Relaxed structures: Rh3Cr on amorphous ZrO2

The learned potential PET-MAD made the oxide and the electrode by melting and quenching. DFT then relaxed the atoms toward forces of 0.1 eV/Å.

A periodic stack of oxide and electrode (Cr23O84Rh68Zr42), relaxed in r2SCAN:
217
Lattice="10.5 0 0 0 10.5 0 0 0 26.2852" pbc="T T T"
O 6.695 5.001 0.016
Zr 3.519 2.152 0.06
Zr 1.211 5.815 0.2
Zr 9.438 9.155 0.641
Zr 10.129 2.189 0.796
O 3.414 0.136 0.925
O 8.151 7.397 1.035
O 4.825 7.827 1.048
Zr 6.865 0.904 1.052
O 0.598 4.044 1.069
O 0.344 7.586 1.117
O 0.332 0.159 1.192
O 5.298 2.456 1.3
O 8.054 2.648 1.457
O 7.827 9.692 1.817
O 4.958 5.371 1.905
O 2.69 2.306 2.049
Zr 6.809 4.271 1.989
O 2.2 5.868 2.105
O 2.591 8.556 2.27
Zr 1.998 10.492 2.439
O 10.492 2.301 2.849
Zr 3.896 7.01 2.762
Zr 7.372 7.875 2.82
Zr 1.483 3.884 3.017
O 7.72 5.743 3.044
O 6.029 0.655 3.058
Zr 0.898 7.421 3.147
Zr 4.493 2.173 3.304
O 9.256 7.766 3.547
O 0.172 5.468 3.632
O 6.139 3.478 3.743
O 0.677 9.452 3.702
O 5.549 7.529 3.806
O 3.156 0.636 4.034
O 3.357 3.812 4.048
O 8.675 0.484 4.182
O 2.609 7.099 4.419
Zr 9.768 2.181 4.797
Zr 9.072 5.897 4.784
O 1.045 3.179 4.921
O 7.507 8.825 4.934
Zr 6.733 0.367 5.002
O 8.694 3.925 5.01
Zr 9.7 9.429 5.157
O 5.146 1.752 5.365
O 0.045 7.396 5.598
O 7.061 5.879 5.666
Zr 6.589 3.67 5.771
Zr 5.89 7.621 5.887
O 5.173 9.642 5.867
O 10.488 0.671 5.953
Zr 2.832 3.696 6.041
Zr 3.473 0.282 6.052
O 7.72 1.843 6.176
O 2.16 9.3 6.175
O 4.778 4.259 6.402
O 1.721 5.27 6.431
Zr 2.152 7.249 6.452
O 2.544 1.883 6.794
O 4.21 6.989 6.798
Rh 7.84 9.136 7.334
Rh 9.998 7.516 7.644
Rh 7.501 6.395 7.729
Rh 0.649 1.392 7.825
Cr 8.406 1.22 7.888
Rh 5.337 9.29 8.149
Rh 1.676 9.417 8.199
Rh 8.179 3.918 8.256
Rh 0.825 4.991 8.252
Rh 5.41 4.263 8.412
Cr 4.838 6.734 8.64
Rh 9.711 9.981 8.944
Cr 10.086 2.925 9.147
Rh 3.578 0.355 9.332
Cr 9.421 5.739 9.345
Cr 7.236 10.31 9.386
Rh 6.758 2.123 9.456
Rh 3.091 5.366 9.483
Rh 2.044 2.843 9.584
Rh 3.197 8.018 9.663
Cr 4.307 2.431 9.754
Rh 8.414 7.876 9.83
Cr 6.609 5.923 9.903
Rh 0.669 7.651 10.018
Rh 1.124 0.386 10.386
Rh 5.875 8.326 10.395
Rh 9.098 1.418 10.555
Rh 0.572 4.678 10.814
Rh 5.693 3.901 10.991
Rh 8.382 4.167 10.973
Rh 5.458 0.462 11.198
Cr 10.082 9.474 11.477
Rh 4.7 6.294 11.609
Cr 2.349 6.432 11.559
Cr 9.705 6.55 11.559
Rh 3.111 1.462 11.801
Rh 3.197 4.061 11.803
Rh 3.318 9.315 11.804
Rh 7.813 9.685 11.796
Cr 7.148 1.957 12.017
Rh 7.391 6.808 12.1
Rh 0.556 2.528 12.214
Rh 0.95 7.971 12.76
Cr 5.462 8.619 12.854
Rh 1.208 0.129 13.046
Rh 6.867 4.418 13.137
Cr 9.281 4.29 13.169
Rh 9.104 1.05 13.298
Rh 1.164 4.876 13.316
Rh 5.029 2.54 13.395
Rh 3.357 7.45 13.686
Rh 6.465 0.296 13.763
Cr 2.472 2.627 13.839
Rh 9.594 6.569 13.882
Rh 3.781 0.053 14.069
Rh 3.615 4.788 14.344
Rh 5.777 6.431 14.322
Rh 7.599 8.307 14.306
Cr 7.748 2.71 14.597
Rh 9.983 9.385 14.626
Rh 10.36 2.945 14.816
Rh 8.079 5.207 15.42
Rh 5.094 8.753 15.448
Rh 5.773 4.037 15.501
Rh 1.511 6.179 15.458
Rh 1.591 0.924 15.576
Cr 9.239 0.881 15.789
Rh 4.108 2.046 15.762
Rh 1.9 8.745 15.782
Cr 3.885 6.679 15.938
Rh 2.016 3.523 16.137
Rh 6.563 1.323 16.2
Cr 7.555 9.648 16.166
Rh 9.684 7.273 16.414
Cr 6.807 7.18 16.552
Cr 3.604 10.323 16.593
Cr 8.45 3.094 16.757
Rh 10.387 4.748 16.948
Cr 9.992 9.661 17.082
Rh 0.087 2.057 17.435
Rh 5.244 5.701 17.634
Rh 2.548 5.514 17.703
Rh 6.448 3.345 17.784
Cr 1.07 7.387 17.78
Rh 5.653 9.77 17.771
Rh 8.069 5.503 17.941
Rh 3.559 8.03 17.853
Rh 2.914 1.79 17.956
Rh 8.234 0.618 18.111
Rh 1.554 10.03 18.13
Rh 8.154 8.357 18.151
O 4.654 5.22 19.741
O 0.822 7.127 19.73
O 5.297 10.169 19.729
O 6.564 3.136 19.782
Zr 10.479 5.191 19.985
O 7.302 8.076 19.966
O 1.41 0.202 20.119
O 3.478 1.964 20.054
O 8.375 4.999 20.06
Zr 6.564 6.216 20.141
O 2.004 4.704 20.237
O 7.924 0.93 20.256
O 10.38 3.051 20.378
Zr 3.151 6.615 20.351
Zr 8.329 2.816 20.688
Zr 4.862 3.402 20.721
Zr 0.546 8.956 20.654
Zr 3.535 10.349 20.733
O 4.999 7.439 21.017
Zr 6.876 9.81 20.996
Zr 1.751 2.651 21.21
O 9.171 9.399 21.17
O 2.558 8.551 21.304
O 6.096 5.139 21.916
O 10.253 5.478 21.949
O 3.431 3.545 22.106
O 5.063 10.399 22.148
O 2.38 0.916 22.304
O 5.94 2.513 22.32
O 3.189 6.22 22.542
O 7.159 8.109 22.617
O 8.634 3.03 22.703
O 0.382 8.255 22.717
Zr 5.365 7.119 23.039
O 7.52 0.152 23.126
Zr 8.967 9.033 23.143
O 1.175 3.238 23.154
Zr 2.12 7.655 23.635
O 10.16 0.245 23.707
Zr 6.394 3.983 23.7
Zr 10 4.608 23.722
Zr 5.448 0.979 23.846
Zr 2.954 4.415 23.831
O 4.055 8.466 23.809
O 7.969 5.277 23.871
Zr 1.627 0.665 24.156
Zr 8.672 1.568 24.212
O 4.88 5.327 24.174
O 1.358 5.707 24.29
O 4.421 2.836 24.516
O 3.647 0.545 24.757
O 6.869 2.268 24.817
O 1.836 9.299 24.924
O 6.069 7.287 25.081
O 8.995 8.389 25.094
O 9.716 2.993 25.167
Zr 7.953 6.545 25.532
O 9.828 5.697 25.575
O 2.955 7.104 25.699
O 1.573 1.896 25.76
O 5.808 10.475 25.824
Zr 3.911 9.14 25.892
O 3.089 4.455 26.006
O 8.71 0.643 26.152
Zr 4.766 5.979 26.227

A periodic stack of oxide and electrode (Cr23O84Rh68Zr42), relaxed in r2SCAN:
217
Lattice="10.5 0 0 0 10.5 0 0 0 26.2548" pbc="T T T"
Zr 7.098 1.17 0.176
O 5.842 9.959 0.164
Zr 6.798 5.817 0.336
Zr 2.333 3.326 0.373
O 3.246 1.466 0.563
Zr 9.578 3.476 0.641
O 8.794 5.357 0.791
O 0.852 4.748 0.965
Zr 9.356 9.084 1.013
O 0.336 7.463 1.216
O 2.982 6.673 1.333
O 0.552 2.292 1.415
Zr 2.273 8.676 1.705
O 8.738 0.466 1.915
O 5.976 1.485 1.92
O 8.01 3.07 1.855
O 3.642 3.616 1.985
O 0.617 9.884 1.972
O 6.162 5.149 2.164
O 8.291 8.166 2.374
O 3.703 10.038 2.361
Zr 4.031 1.603 2.553
Zr 0.629 5.996 2.651
Zr 4.137 5.61 2.782
Zr 0.241 1.099 3.008
Zr 7.469 0.984 3.38
O 2.129 1.603 3.548
Zr 7.691 4.276 3.487
O 9.621 5.005 3.494
O 6.269 9.82 3.454
O 5.063 7.253 3.58
O 2.568 8.118 3.621
O 2.178 5.378 3.752
O 9.237 2.162 3.951
Zr 7.45 8.307 4.18
Zr 4.439 9.183 4.201
O 0.086 7.339 4.255
O 6.717 2.69 4.353
O 4.48 1.094 4.573
O 4.5 4.815 4.64
O 7.375 6.157 4.576
O 8.497 10.049 4.644
O 0.4 0.634 5.248
Zr 9.46 6.042 5.529
Zr 1.764 7.856 5.502
Zr 2.438 1.158 5.6
O 5.859 8.393 5.621
O 2.991 9.677 5.586
O 1.141 3.243 5.727
O 8.663 4.145 5.708
Zr 2.605 4.72 5.767
Zr 5.5 6.316 5.808
Zr 5.516 2.536 6.025
Zr 9.79 2.481 5.959
O 3.542 2.889 6.148
O 3.439 6.76 6.068
O 8.608 7.863 6.094
O 0.91 5.988 6.232
Zr 9.514 9.809 6.448
O 6.062 4.385 6.536
O 0.757 8.918 6.836
O 8.837 1.091 7.051
O 5.965 0.914 7.231
Cr 8.117 7.436 7.922
Rh 0.815 3.429 8.047
Rh 8.476 4.479 7.952
Rh 3.479 5.994 8.145
Rh 6.655 9.512 8.187
Rh 1.875 0.837 8.318
Rh 3.333 3.029 8.299
Rh 0.192 6.041 8.299
Cr 4.5 0.53 8.471
Rh 5.797 3.945 8.503
Rh 6.103 6.563 8.572
Cr 6.602 1.528 8.936
Rh 9.284 1.997 9.019
Rh 1.743 8.533 8.951
Rh 4.411 8.54 9.207
Rh 9.653 8.511 9.22
Cr 8.6 6.079 9.748
Cr 10.047 4.157 9.986
Cr 1.792 2.426 10.127
Rh 2.036 5.009 10.057
Rh 8.175 0.027 10.2
Rh 0.383 0.042 10.329
Rh 7.607 3.641 10.323
Rh 4.605 2.241 10.352
Rh 7.285 8.136 10.359
Cr 5.634 10.411 10.351
Rh 3.062 0.043 10.531
Rh 4.69 5.335 10.465
Cr 0.467 6.864 10.513
Rh 2.857 7.613 11.1
Cr 5.314 7.579 11.377
Rh 9.463 1.672 11.733
Rh 7.11 5.892 11.726
Rh 6.828 1.641 11.849
Rh 9.536 8.587 11.887
Rh 3.211 3.7 12.014
Rh 0.487 3.793 12.055
Cr 5.762 3.801 12.186
Cr 9.63 6.124 12.182
Rh 1.64 1.344 12.345
Cr 1.559 9.322 12.275
Rh 1.626 5.936 12.531
Rh 7.059 9.611 12.54
Rh 4.272 9.451 12.552
Rh 4.319 1.503 12.885
Rh 8.339 3.833 12.859
Rh 4.227 5.972 12.957
Rh 10.386 10.387 13.656
Cr 8.184 1.031 13.816
Rh 8.223 7.229 13.845
Cr 2.91 7.848 13.798
Rh 0.396 7.726 13.947
Rh 5.691 7.828 13.984
Rh 10.243 2.419 14.197
Rh 6.421 5.187 14.165
Rh 6.291 2.507 14.285
Rh 2.334 2.821 14.312
Rh 9.865 5.237 14.501
Rh 2.603 10.395 14.545
Rh 5.68 10.366 14.605
Cr 4.25 4.075 14.659
Rh 2.188 5.486 15.003
Rh 8.27 9.487 15.017
Rh 8.351 3.344 15.7
Cr 4.098 8.781 15.705
Rh 4.232 1.747 15.816
Rh 4.61 6.249 15.835
Cr 0.676 3.877 16.046
Cr 2.087 7.692 15.991
Rh 0.403 9.521 15.982
Rh 1.24 1.549 16.255
Rh 7.527 6.106 16.258
Cr 9.352 1.138 16.376
Rh 5.953 3.961 16.537
Rh 9.818 7.242 16.471
Rh 6.414 8.338 16.521
Rh 6.937 1.131 16.583
Cr 3.101 3.801 16.797
Cr 8.662 9.578 17.263
Cr 2.489 10.02 17.271
Rh 9.546 4.901 17.477
Rh 1.505 5.809 17.584
Rh 4.971 10.274 17.625
Rh 3.866 7.826 17.878
Cr 5.453 2.429 18.075
Rh 8.716 2.563 18.133
Rh 3.208 1.681 18.193
Rh 4.165 5.179 18.18
Rh 1.121 8.258 18.192
Rh 1.029 3.17 18.317
Rh 0.079 0.333 18.355
O 7.943 8.953 18.934
O 2.129 0.089 19.053
O 5.627 2.958 19.779
Zr 6.19 9.456 19.861
Zr 9.603 8.286 19.954
O 8.802 2.936 20.21
O 1.616 4.09 20.177
O 4.004 5.114 20.304
Zr 2.32 6.251 20.257
O 9.812 10.366 20.299
O 1.155 8.15 20.375
O 9.188 6.266 20.509
Zr 3.64 3.143 20.636
Zr 10.152 4.389 20.691
Zr 2.624 9.719 20.814
O 3.576 7.761 20.897
O 6.977 0.475 20.964
O 6.439 7.819 21.061
O 2.589 1.398 21.267
Zr 7.05 3.223 21.254
O 4.656 9.914 21.493
Zr 8.805 0.078 22.029
O 9.251 8.516 22.021
O 1.218 5.96 22.075
O 5.224 2.568 22.214
O 6.333 4.917 22.217
O 8.696 4.406 22.29
Zr 8.021 6.483 22.307
O 0.485 3.291 22.452
Zr 4.874 7.858 22.514
O 1.404 9.874 22.454
O 3.128 3.732 22.71
O 7.673 2.016 22.791
Zr 5.705 0.651 22.906
Zr 1.702 1.412 23.045
O 10.089 1.066 23.27
Zr 0.782 7.996 23.33
O 7.35 9.99 23.393
O 4.343 6.124 23.566
O 6.706 7.304 23.57
O 2.833 8.022 23.608
Zr 9.29 2.917 23.681
Zr 5.027 4.238 23.672
Zr 1.61 4.604 23.677
O 9.489 6.606 23.668
O 3.482 0.852 23.834
O 5.048 9.309 24.034
O 1.51 2.686 24.802
O 1.431 6.343 24.81
O 5.769 1.496 24.9
O 10.065 4.408 24.914
Zr 6.868 8.765 25.03
O 0.037 8.518 25.083
O 6.338 4.493 25.219
O 3.296 4.607 25.317
Zr 3.433 6.935 25.317
O 8.612 2.31 25.548
Zr 4.095 0.064 25.572
Zr 10.013 6.431 25.652
O 8.277 10.088 25.857
O 5.409 7.154 26.022
O 8.155 7.47 26.03
O 3.018 8.9 26.095

A periodic stack of oxide and electrode (Cr23O84Rh68Zr42), relaxed in r2SCAN:
217
Lattice="10.5 0 0 0 10.5 0 0 0 26.5778" pbc="T T T"
O 2.807 2.318 0.137
O 5.365 2.683 0.097
Zr 7.365 9.596 0.084
O 5.362 5.66 0.224
Zr 7.495 2.333 0.318
O 9.483 3.299 0.279
Zr 3.676 4.34 0.266
O 1.412 8.398 0.523
O 0.725 0.889 0.718
O 8.563 0.707 0.871
O 9.348 8.899 0.866
O 2.622 5.97 1.074
O 6.083 0.424 1.152
O 7.657 6.162 1.203
O 3.239 10.337 1.318
O 10.464 5.984 1.576
O 1.31 3.548 1.755
Zr 5.699 6.821 1.895
O 6.943 8.518 1.948
O 7.405 3.288 2.108
O 4.328 8.231 2.136
Zr 2.223 1.667 2.211
Zr 9.673 4.011 2.218
Zr 9.848 0.03 2.332
Zr 2.283 8.706 2.346
O 4.043 4.248 2.369
Zr 8.944 7.296 2.373
O 4.25 1.627 2.55
Zr 5.194 10.099 2.895
Zr 2.162 5.152 2.995
O 1.33 0.014 3.062
O 10.005 2.099 3.066
Zr 5.622 3.006 3.119
O 10.471 8.532 3.169
O 8.642 5.374 3.313
O 2.189 7.089 3.637
O 6.352 1.159 3.789
O 5.873 6.271 3.78
O 0.378 4.489 4.04
O 3.522 9.843 4.013
O 8.816 10.304 4.029
O 2.159 2.216 4.278
O 8.481 7.484 4.515
O 6.1 9.222 4.651
O 2.956 5.062 4.946
Zr 0.092 2.538 5.024
O 5.392 3.467 5.005
Zr 9.254 5.523 5.193
Zr 10.001 8.869 5.247
Zr 7.29 0.212 5.308
Zr 2.322 0.266 5.306
Zr 6.293 7.317 5.399
O 8.797 3.443 5.471
O 0.274 0.613 5.58
O 0.194 6.788 5.827
Zr 2.442 6.912 5.809
O 1.564 8.882 5.842
O 4.327 7.592 5.985
Zr 3.505 3.457 6.142
O 7.444 5.662 6.267
O 8.385 9.364 6.385
O 3.373 1.449 6.527
O 1.345 3.446 6.497
O 6.931 1.555 6.722
Zr 6.871 3.584 6.724
O 4.975 3.699 7.436
Cr 0.907 4.211 8.022
Rh 5.363 6.757 8
Rh 4.062 8.887 7.953
Cr 7.891 6.223 8.142
Rh 10.479 6.541 8.115
Rh 1.304 9.009 8.067
Rh 8.427 8.48 8.201
Rh 2.562 1.022 8.437
Rh 2.675 6.215 8.432
Rh 9.255 3.941 8.469
Rh 7.646 1.91 8.667
Cr 6.175 8.889 9.132
Rh 9.736 0.268 9.193
Cr 0.818 2.071 9.251
Rh 4.707 4.456 9.336
Rh 2.112 4.122 9.934
Cr 7.218 4.083 9.904
Cr 6.569 6.219 9.909
Cr 2.939 8.252 9.922
Cr 10.376 8.321 9.86
Rh 4.311 10.4 10.074
Rh 9.018 5.681 10.389
Rh 1.502 10.113 10.414
Rh 7.38 0.096 10.509
Cr 3.588 2.223 10.454
Rh 5.838 2.228 10.634
Rh 1.055 6.473 10.611
Rh 9.101 2.415 10.741
Rh 8.221 8.206 10.761
Rh 3.659 6.154 10.876
Rh 5.334 8.207 11.097
Cr 9.778 0.075 11.599
Rh 1.223 2.051 11.56
Cr 5.6 4.623 11.704
Rh 0.243 4.383 12.128
Rh 3.132 9.09 12.248
Rh 7.033 6.565 12.317
Rh 0.417 8.409 12.335
Rh 3.317 3.862 12.383
Rh 7.949 4.039 12.412
Rh 3.455 1.196 12.626
Rh 5.715 10.493 12.628
Cr 9.516 6.532 12.656
Rh 7.998 1.254 12.869
Rh 1.972 6.143 13.044
Rh 5.612 2.665 13.148
Rh 4.503 6.665 13.196
Rh 8.53 9.14 13.221
Rh 1.189 0.094 13.427
Cr 6.155 8.5 13.561
Rh 10.233 2.446 13.812
Rh 6.114 4.97 14.226
Cr 2.16 8.183 14.181
Cr 1.5 4.134 14.297
Rh 9.562 4.916 14.478
Rh 4.034 9.607 14.708
Rh 3.492 2.696 14.773
Rh 7.835 6.936 14.813
Rh 7.702 2.967 14.915
Rh 9.531 0.286 15.008
Rh 10.235 7.875 14.95
Rh 5.794 1.043 15.316
Rh 3.656 5.263 15.471
Cr 1.235 6.102 15.541
Rh 5.334 7.429 15.504
Rh 7.352 9.457 15.531
Rh 1.273 1.536 15.738
Cr 1.146 9.639 15.754
Cr 5.402 3.389 16.181
Cr 3.563 0.8 16.333
Rh 2.955 7.888 16.468
Rh 0.559 4.011 16.581
Rh 6.712 5.377 16.661
Rh 7.85 1.154 16.937
Cr 8.714 3.513 16.876
Rh 9.214 6.022 16.953
Rh 2.898 3.001 17.283
Cr 7.126 7.856 17.276
Rh 5.07 9.525 17.335
Rh 0.648 7.773 17.365
Rh 9.604 9.832 17.405
Rh 10.203 1.803 17.738
Rh 2.314 5.605 17.691
Rh 2.123 10.322 17.774
Rh 5.306 1.667 17.877
Rh 4.87 6.887 18.034
Cr 4.617 4.496 18.052
Cr 7.194 9.796 18.392
Rh 7.201 3.669 18.496
Rh 9.041 7.834 18.847
Rh 7.152 6.146 19.062
O 1.659 5.909 19.633
O 2.449 9.825 19.834
O 4.809 1.29 19.955
O 4.329 4.397 19.973
Zr 4.5 9.779 20.046
O 6.724 9.719 20.157
Zr 3.481 6.289 20.436
O 10.274 8.544 20.455
Zr 0.694 10.376 20.545
O 7.146 3.403 20.55
Zr 5.203 2.903 21.034
O 9.665 4.715 21.012
Zr 0.3 6.539 20.962
O 4.666 7.917 20.985
O 6.932 6.47 21.163
Zr 8.221 8.73 21.174
O 1.242 1.756 21.343
O 1.99 7.427 21.766
Zr 7.813 4.763 21.894
O 9.115 10.464 21.914
Zr 0.258 3.315 22.053
O 4.058 10.457 22.21
O 1.292 5 22.27
O 4.066 5.72 22.402
O 9.275 7.187 22.357
O 1.41 9.97 22.396
O 3.748 2.843 22.53
O 6.136 3.953 22.727
Zr 5.608 7.005 22.699
O 6.505 1.298 22.838
O 8.999 2.936 22.937
O 6.947 8.773 22.935
Zr 2.567 1.112 23.073
Zr 2.282 8.36 23.53
Zr 8.523 1.007 23.553
Zr 2.71 4.689 23.707
O 4.346 8.28 23.692
Zr 5.46 10.102 23.691
O 7.237 6.093 23.764
O 1.464 2.849 23.852
Zr 5.696 2.807 24.293
Zr 8.828 7.675 24.266
O 4.282 1.234 24.511
O 2.351 6.559 24.577
O 0.407 8.131 24.683
O 2.116 10.234 24.774
O 10.213 1.268 24.878
O 4.296 4.225 24.869
O 8.844 9.686 24.86
O 7.103 1.095 25.197
O 7.275 3.736 25.329
O 9.452 6.149 25.496
O 1.692 4.516 25.742
O 7.269 7.77 25.672
O 5.4 9.683 25.681
Zr 0.3 9.92 25.787
Zr 7.288 5.688 25.883
Zr 0.762 2.653 26.027
Zr 0.967 6.524 26.26
Zr 4.39 0.798 26.573

A periodic stack of oxide and electrode (Cr23O84Rh68Zr42), relaxed in r2SCAN:
217
Lattice="10.5 0 0 0 10.5 0 0 0 26.0162" pbc="T T T"
Zr 7.685 5.336 0.013
O 8.088 0.219 0.141
O 8.476 3.131 0.07
Zr 6.617 1.924 0.19
Zr 4.228 6.513 0.193
Zr 4.031 9.973 0.451
O 2.668 5.568 0.732
O 10.362 1.496 1.021
O 8.356 7.323 1.02
O 0.075 4.2 1.053
O 10.388 9.248 1.191
O 3.515 8.167 1.437
O 2.571 0.394 1.524
O 5.011 1.163 1.585
O 5.888 9.167 1.564
O 0.403 6.808 1.685
O 7.882 4.68 1.976
O 5.282 6.205 1.98
Zr 9.181 2.918 2.122
O 2.458 3.327 2.084
O 7.411 1.819 2.159
Zr 1.519 5.092 2.28
Zr 0.759 0.165 2.453
Zr 9.388 7.758 2.804
Zr 3.535 1.981 2.889
Zr 6.491 0.081 3.014
O 8.256 9.491 3.19
Zr 6.404 5.06 3.284
Zr 4.309 7.661 3.271
O 9.952 1.407 3.562
O 10.387 3.978 3.575
O 5.048 3.534 3.717
O 2.815 6.17 3.688
O 2.008 1.054 3.926
O 7.831 6.636 3.887
O 0.205 9.199 3.943
O 4.89 0.939 4.245
O 5.696 8.911 4.236
O 10.417 6.636 4.397
O 7.557 3.863 4.615
O 3.082 8.731 4.611
O 5.284 6.246 4.713
O 7.475 0.962 4.762
O 2.547 3.447 4.823
Zr 0.763 2.514 4.869
Zr 9.124 10.345 4.994
Zr 9.166 5.13 5.1
Zr 6.063 2.441 5.303
Zr 1.466 7.695 5.328
Zr 3.651 4.962 5.412
Zr 6.814 7.535 5.702
Zr 4.359 10.012 5.879
O 10.442 0.999 6.138
O 10.23 3.786 6.115
O 8.222 8.91 6.062
O 2.319 6.128 6.335
O 5.089 3.872 6.408
O 7.963 6.019 6.446
O 5.541 0.975 6.659
O 5.295 8.454 6.688
Rh 0.689 9.03 7.378
Cr 0.522 1.189 7.873
Rh 0.148 3.584 8.078
Rh 9.347 6.084 8.067
Rh 2.701 10.493 8.104
Rh 8.629 8.579 8.24
Rh 2.665 2.581 8.352
Rh 5.153 3.533 8.483
Rh 1.653 5.655 8.48
Rh 5.338 0.781 8.7
Rh 5.011 8.573 8.69
Rh 6.604 6.38 8.868
Rh 2.551 8.013 8.927
Rh 8.036 4.202 9.222
Cr 0.196 7.642 9.304
Rh 4.125 5.829 9.404
Rh 7.912 0.143 9.609
Cr 0 10.407 9.572
Cr 6.918 2.272 9.737
Rh 9.553 2.213 9.908
Cr 10.228 4.959 10.093
Cr 8.405 6.869 10.286
Cr 6.699 8.566 10.265
Cr 3.738 10.208 10.29
Rh 1.74 3.802 10.351
Rh 1.775 1.129 10.457
Rh 4.301 2.244 10.602
Cr 9.362 8.794 10.737
Rh 5.96 4.361 10.837
Cr 2.127 6.369 10.82
Rh 1.464 9.018 11.113
Rh 4.096 7.938 11.161
Rh 5.848 0.082 11.294
Cr 6.154 6.662 11.396
Cr 3.679 4.758 11.512
Rh 10.379 6.729 11.789
Rh 9.213 0.498 11.887
Rh 8.296 4.925 11.871
Rh 7.347 2.317 12.028
Rh 10.378 2.965 12.194
Rh 2.587 2.642 12.525
Rh 7.895 8.216 12.593
Rh 3.568 9.887 12.82
Rh 1.091 0.625 12.947
Rh 1.563 5.003 12.866
Rh 4.967 1.655 13.262
Rh 4.264 6.196 13.279
Rh 2.157 7.632 13.315
Cr 5.596 8.543 13.321
Rh 10.3 8.963 13.267
Rh 5.814 4.039 13.41
Rh 7.211 0.01 13.563
Rh 6.811 6.321 13.781
Cr 9.132 3.717 13.903
Rh 9.356 6.267 14.123
Cr 3.589 3.748 14.314
Rh 9.569 1.1 14.542
Cr 1.784 9.6 14.619
Rh 7.258 2.392 14.81
Rh 0.932 3.076 14.788
Rh 2.824 1.309 14.97
Rh 5 10.171 15.087
Rh 2.211 5.664 15.289
Rh 8.779 9.087 15.299
Cr 3.934 7.734 15.398
Rh 0.64 7.757 15.545
Rh 5.097 5.387 15.601
Rh 6.405 7.984 15.686
Rh 7.647 4.795 15.765
Rh 4.947 2.364 15.928
Cr 10.291 4.943 15.864
Cr 7.177 0.296 15.976
Cr 9.269 2.96 16.169
Rh 0.843 0.574 16.547
Cr 2.895 3.74 16.549
Rh 8.888 6.925 16.716
Rh 3.01 9.692 16.7
Rh 8.985 0.56 17.396
Rh 7.177 2.56 17.451
Rh 0.847 3.092 17.523
Rh 3.578 6.234 17.509
Rh 5.384 0.121 17.701
Rh 3.139 1.598 17.701
Rh 0.963 5.993 17.686
Cr 5.067 8.303 17.72
Rh 6.43 6.17 17.808
Rh 7.563 8.927 17.779
Rh 10.45 8.887 17.758
Rh 4.848 3.948 17.93
Cr 2.189 8.119 17.931
Rh 9.114 4.637 18.005
O 7.25 2.47 19.536
O 7.734 5.875 19.488
O 1.051 2.782 19.617
O 2.745 0.905 19.748
O 4.972 8.169 19.724
O 2.564 8.258 19.697
O 5.48 0.294 19.807
Zr 7.51 0.442 19.822
O 0.407 6.387 19.761
O 0.141 9.564 19.842
O 4.673 4.161 20.006
Zr 3.771 6.266 20.171
Zr 6.885 7.548 20.216
Zr 6.759 4.215 20.25
Zr 0.197 4.494 20.365
Zr 0.724 0.874 20.521
Zr 3.878 9.844 20.608
Zr 3.208 2.796 20.681
O 8.085 9.09 20.714
O 2.348 4.769 20.807
O 9.292 1.349 20.925
Zr 0.798 8.01 20.899
O 8.742 4.303 21.306
O 5.478 6.271 21.39
O 1.864 9.729 21.868
O 4.078 1.141 22.038
O 1.594 2.126 21.965
O 6.455 3.286 22.049
O 2.651 7.115 21.995
O 7.051 0.455 22.058
O 0.413 5.288 22.337
O 7.571 7.179 22.366
O 4.633 8.986 22.428
Zr 8.286 2.226 22.55
O 10.025 7.842 22.45
O 3.678 3.662 22.638
Zr 8.468 9.229 22.767
Zr 8.995 5.658 22.96
Zr 2.321 5.284 23.081
Zr 5.468 0.385 23.435
Zr 5.697 7.231 23.378
O 9.259 0.449 23.526
O 9.438 3.465 23.627
Zr 2.537 8.67 23.632
Zr 2.643 1.939 23.738
Zr 5.495 3.809 23.808
O 7.186 5.117 23.887
O 6.734 9.041 23.885
O 6.9 1.99 24.129
O 4.386 5.692 24.094
O 3.308 0.005 24.435
O 1.812 3.837 24.448
O 1.714 6.831 24.451
O 4.511 2.204 24.618
O 0.906 1.476 24.738
O 4.151 8.178 24.923
O 9.078 8.629 24.869
O 9.511 5.816 24.987
O 1.078 9.191 24.95
Zr 0.046 3.255 25.31
Zr 10.043 0.052 25.437
O 5.722 0.052 25.469
O 6.345 6.932 25.451
Zr 0.148 7.468 25.762
O 5.998 4.006 25.941
Zr 7.243 8.873 25.99
